Relaxed crystal structures

BaMg5Sb4 (P-3m1), relaxed in r2SCAN:
{"group": "P-3m1", "cell": {"a": 4.681, "c": 15.454}, "sites": [["Ba", "1a", 0, 0, 0], ["Mg", "1b", 0, 0, 0.5], ["Mg", "2d", "1/3", "2/3", 0.3328], ["Mg", "2d", "1/3", "2/3", 0.7955], ["Sb", "2d", "1/3", "2/3", 0.1452], ["Sb", "2d", "1/3", "2/3", 0.6063]]}

LiBaAlSb2 (P3m1), relaxed in r2SCAN:
{"group": "P3m1", "cell": {"a": 4.626, "c": 8.146}, "sites": [["Ba", "1a", 0, 0, 0], ["Al", "1b", "1/3", "2/3", 0.5767], ["Li", "1c", "2/3", "1/3", 0.3483], ["Sb", "1b", "1/3", "2/3", 0.2567], ["Sb", "1c", "2/3", "1/3", 0.7021]]}

BaCaMg4Sb4 (P-3m1), relaxed in r2SCAN:
{"group": "P-3m1", "cell": {"a": 4.725, "c": 15.761}, "sites": [["Ba", "1a", 0, 0, 0], ["Ca", "1b", 0, 0, 0.5], ["Mg", "2d", "1/3", "2/3", 0.3254], ["Mg", "2d", "1/3", "2/3", 0.8016], ["Sb", "2d", "1/3", "2/3", 0.1414], ["Sb", "2d", "1/3", "2/3", 0.617]]}

BaMg5Sb4 (P-3m1), relaxed in r2SCAN:
{"group": "P-3m1", "cell": {"a": 4.682, "c": 30.895}, "sites": [["Ba", "2c", 0, 0, 0.1343], ["Mg", "2c", 0, 0, 0.3843], ["Mg", "2d", "1/3", "2/3", 0.0324], ["Mg", "2d", "1/3", "2/3", 0.7634], ["Mg", "2d", "1/3", "2/3", 0.3007], ["Mg", "2d", "1/3", "2/3", 0.5318], ["Sb", "2d", "1/3", "2/3", 0.9383], ["Sb", "2d", "1/3", "2/3", 0.2069], ["Sb", "2d", "1/3", "2/3", 0.6688], ["Sb", "2d", "1/3", "2/3", 0.4375]]}
